Relaxed structures: Ca2Ni12P7

In Ca2Ni12P7, one Ca atom in 4 (15-fold site) was replaced by Mg or Sr. All runs used one cell of 42 atoms, in which the atoms and the lattice relaxed.

Ca2Ni12P7 (P-6), relaxed in r2SCAN+SOC:
{"group": "P-6", "cell": {"a": 9.006, "c": 3.653}, "sites": [["Ca", "1a", 0, 0, 0], ["Ca", "1f", "2/3", "1/3", 0.5], ["Ni", "3j", 0.181, 0.3929, 0], ["Ni", "3j", 0.3929, 0.2941, 0], ["Ni", "3k", 0.1203, 0.5731, 0.5], ["Ni", "3k", 0.2841, 0.0467, 0.5], ["P", "1c", "1/3", "2/3", 0], ["P", "3j", 0.445, 0.0745, 0], ["P", "3k", 0.038, 0.7736, 0.5]]}

Ca2Ni12P7 (P-6), relaxed in HSE03:
{"group": "P-6", "cell": {"a": 9.002, "c": 3.638}, "sites": [["Ca", "1a", 0, 0, 0], ["Ca", "1f", "2/3", "1/3", 0.5], ["Ni", "3j", 0.1824, 0.3933, 0], ["Ni", "3j", 0.3925, 0.292, 0], ["Ni", "3k", 0.118, 0.5703, 0.5], ["Ni", "3k", 0.283, 0.0466, 0.5], ["P", "1c", "1/3", "2/3", 0], ["P", "3j", 0.4445, 0.0719, 0], ["P", "3k", 0.0373, 0.7715, 0.5]]}

Mg substituting for Ca (15-fold site) in Ca2Ni12P7 (P-6), 1 in 4, relaxed in r2SCAN:
{"group": "P-6", "cell": {"a": 8.999, "c": 7.252}, "sites": [["Ca", "1e", "2/3", "1/3", 0], ["Ca", "2g", 0, 0, 0.248], ["Mg", "1f", "2/3", "1/3", 0.5], ["Ni", "3j", 0.121, 0.5472, 0], ["Ni", "3j", 0.2878, 0.2375, 0], ["Ni", "3k", 0.1248, 0.5491, 0.5], ["Ni", "3k", 0.2849, 0.2367, 0.5], ["Ni", "6l", 0.1797, 0.7876, 0.2488], ["Ni", "6l", 0.3975, 0.1001, 0.2584], ["P", "2h", "1/3", "2/3", 0.2496], ["P", "3j", 0.0374, 0.2652, 0], ["P", "3k", 0.0416, 0.2638, 0.5], ["P", "6l", 0.4469, 0.3689, 0.2529]]}

Mg substituting for Ca (15-fold site) in Ca2Ni12P7 (P-6), 1 in 4, relaxed in PBEsol:
{"group": "P-6", "cell": {"a": 8.962, "c": 7.199}, "sites": [["Ca", "1c", "1/3", "2/3", 0], ["Ca", "2g", 0, 0, 0.2481], ["Mg", "1d", "1/3", "2/3", 0.5], ["Ni", "3j", 0.0492, 0.2867, 0], ["Ni", "3j", 0.5467, 0.4277, 0], ["Ni", "3k", 0.0471, 0.2844, 0.5], ["Ni", "3k", 0.5489, 0.4252, 0.5], ["Ni", "6l", 0.1015, 0.705, 0.258], ["Ni", "6l", 0.3916, 0.1806, 0.2487], ["P", "2i", "2/3", "1/3", 0.2493], ["P", "3j", 0.2637, 0.2272, 0], ["P", "3k", 0.2621, 0.2215, 0.5], ["P", "6l", 0.0761, 0.4479, 0.2523]]}

Mg substituting for Ca (15-fold site) in Ca2Ni12P7 (P-6), 1 in 4, relaxed in r2SCAN+SOC:
{"group": "P-6", "cell": {"a": 8.998, "c": 7.254}, "sites": [["Ca", "1e", "2/3", "1/3", 0], ["Ca", "2g", 0, 0, 0.248], ["Mg", "1f", "2/3", "1/3", 0.5], ["Ni", "3j", 0.121, 0.5473, 0], ["Ni", "3j", 0.2877, 0.2375, 0], ["Ni", "3k", 0.1249, 0.5491, 0.5], ["Ni", "3k", 0.2848, 0.2366, 0.5], ["Ni", "6l", 0.1796, 0.7876, 0.2488], ["Ni", "6l", 0.3974, 0.1001, 0.2584], ["P", "2h", "1/3", "2/3", 0.2496], ["P", "3j", 0.0374, 0.2652, 0], ["P", "3k", 0.0416, 0.2638, 0.5], ["P", "6l", 0.447, 0.369, 0.2529]]}

Mg substituting for Ca (15-fold site) in Ca2Ni12P7 (P-6), 1 in 4, relaxed in HSE06:
{"group": "P-6", "cell": {"a": 8.992, "c": 7.202}, "sites": [["Ca", "1d", "1/3", "2/3", 0.5], ["Ca", "2g", 0, 0, 0.2528], ["Mg", "1c", "1/3", "2/3", 0], ["Ni", "3j", 0.0466, 0.7641, 0], ["Ni", "3j", 0.5502, 0.1219, 0], ["Ni", "3k", 0.0515, 0.764, 0.5], ["Ni", "3k", 0.5476, 0.1177, 0.5], ["Ni", "6l", 0.1019, 0.3978, 0.2399], ["Ni", "6l", 0.3927, 0.211, 0.2517], ["P", "2i", "2/3", "1/3", 0.2485], ["P", "3j", 0.2646, 0.0412, 0], ["P", "3k", 0.2669, 0.036, 0.5], ["P", "6l", 0.0753, 0.6292, 0.2474]]}

Mg substituting for Ca (15-fold site) in Ca2Ni12P7 (P-6), 1 in 4, relaxed in HSE03:
{"group": "P-6", "cell": {"a": 9.001, "c": 7.209}, "sites": [["Ca", "1f", "2/3", "1/3", 0.5], ["Ca", "2g", 0, 0, 0.2527], ["Mg", "1e", "2/3", "1/3", 0], ["Ni", "3j", 0.1215, 0.5716, 0], ["Ni", "3j", 0.2826, 0.0469, 0], ["Ni", "3k", 0.1174, 0.57, 0.5], ["Ni", "3k", 0.2875, 0.0515, 0.5], ["Ni", "6l", 0.1816, 0.3927, 0.2517], ["Ni", "6l", 0.3979, 0.296, 0.2399], ["P", "2h", "1/3", "2/3", 0.2486], ["P", "3j", 0.0413, 0.7767, 0], ["P", "3k", 0.0361, 0.7692, 0.5], ["P", "6l", 0.446, 0.0753, 0.2473]]}

Sr substituting for Ca (15-fold site) in Ca2Ni12P7 (P-6), 1 in 4, relaxed in r2SCAN:
{"group": "P-6", "cell": {"a": 9.03, "c": 7.338}, "sites": [["Ca", "1c", "1/3", "2/3", 0], ["Ca", "2g", 0, 0, 0.2512], ["Ni", "3j", 0.0443, 0.2813, 0], ["Ni", "3j", 0.547, 0.4277, 0], ["Ni", "3k", 0.0437, 0.2823, 0.5], ["Ni", "3k", 0.5476, 0.4273, 0.5], ["Ni", "6l", 0.0987, 0.7083, 0.2461], ["Ni", "6l", 0.3936, 0.183, 0.2504], ["P", "2i", "2/3", "1/3", 0.2504], ["P", "3j", 0.2638, 0.2258, 0], ["P", "3k", 0.2645, 0.2293, 0.5], ["P", "6l", 0.0705, 0.4423, 0.2465], ["Sr", "1d", "1/3", "2/3", 0.5]]}

Sr substituting for Ca (15-fold site) in Ca2Ni12P7 (P-6), 1 in 4, relaxed in PBEsol:
{"group": "P-6", "cell": {"a": 8.983, "c": 7.286}, "sites": [["Ca", "1e", "2/3", "1/3", 0], ["Ca", "2g", 0, 0, 0.2511], ["Ni", "3j", 0.12, 0.5475, 0], ["Ni", "3j", 0.2815, 0.2375, 0], ["Ni", "3k", 0.1197, 0.5476, 0.5], ["Ni", "3k", 0.2823, 0.2388, 0.5], ["Ni", "6l", 0.1831, 0.7904, 0.2505], ["Ni", "6l", 0.3902, 0.1001, 0.2463], ["P", "2h", "1/3", "2/3", 0.2503], ["P", "3j", 0.0376, 0.2626, 0], ["P", "3k", 0.0348, 0.2632, 0.5], ["P", "6l", 0.4442, 0.3744, 0.2469], ["Sr", "1f", "2/3", "1/3", 0.5]]}

Sr substituting for Ca (15-fold site) in Ca2Ni12P7 (P-6), 1 in 4, relaxed in r2SCAN+SOC:
{"group": "P-6", "cell": {"a": 9.029, "c": 7.339}, "sites": [["Ca", "1e", "2/3", "1/3", 0], ["Ca", "2g", 0, 0, 0.2512], ["Ni", "3j", 0.1195, 0.5471, 0], ["Ni", "3j", 0.2812, 0.2369, 0], ["Ni", "3k", 0.1205, 0.5477, 0.5], ["Ni", "3k", 0.2823, 0.2386, 0.5], ["Ni", "6l", 0.1829, 0.7894, 0.2504], ["Ni", "6l", 0.3904, 0.0987, 0.2461], ["P", "2h", "1/3", "2/3", 0.2504], ["P", "3j", 0.038, 0.2639, 0], ["P", "3k", 0.0352, 0.2646, 0.5], ["P", "6l", 0.4424, 0.3718, 0.2465], ["Sr", "1f", "2/3", "1/3", 0.5]]}

Sr substituting for Ca (15-fold site) in Ca2Ni12P7 (P-6), 1 in 4, relaxed in HSE06:
{"group": "P-6", "cell": {"a": 9.015, "c": 7.301}, "sites": [["Ca", "1e", "2/3", "1/3", 0], ["Ca", "2g", 0, 0, 0.2512], ["Ni", "3j", 0.1174, 0.5479, 0], ["Ni", "3j", 0.28, 0.2363, 0], ["Ni", "3k", 0.1179, 0.5482, 0.5], ["Ni", "3k", 0.2811, 0.2375, 0.5], ["Ni", "6l", 0.1844, 0.7906, 0.2504], ["Ni", "6l", 0.3894, 0.101, 0.2464], ["P", "2h", "1/3", "2/3", 0.2506], ["P", "3j", 0.0369, 0.2654, 0], ["P", "3k", 0.0342, 0.266, 0.5], ["P", "6l", 0.4424, 0.375, 0.2467], ["Sr", "1f", "2/3", "1/3", 0.5]]}

Sr substituting for Ca (15-fold site) in Ca2Ni12P7 (P-6), 1 in 4, relaxed in HSE03:
{"group": "P-6", "cell": {"a": 9.025, "c": 7.307}, "sites": [["Ca", "1f", "2/3", "1/3", 0.5], ["Ca", "2g", 0, 0, 0.2487], ["Ni", "3j", 0.1174, 0.5696, 0], ["Ni", "3j", 0.2812, 0.0439, 0], ["Ni", "3k", 0.1171, 0.5695, 0.5], ["Ni", "3k", 0.28, 0.0439, 0.5], ["Ni", "6l", 0.1844, 0.3939, 0.2496], ["Ni", "6l", 0.3896, 0.2888, 0.2537], ["P", "2h", "1/3", "2/3", 0.2495], ["P", "3j", 0.0343, 0.7684, 0], ["P", "3k", 0.0371, 0.7718, 0.5], ["P", "6l", 0.4422, 0.0676, 0.2533], ["Sr", "1e", "2/3", "1/3", 0]]}
